Relaxed crystal structures

Ti3NiC (Cmcm), relaxed in r2SCAN:
{"group": "Cmcm", "cell": {"a": 3.051, "b": 10.499, "c": 8.218}, "sites": [["Ti", "4c", 0, 0.0615, 0.25], ["Ti", "8f", 0, 0.3704, 0.0609], ["Ni", "4c", 0, 0.7495, 0.25], ["C", "4a", 0, 0, 0]]}
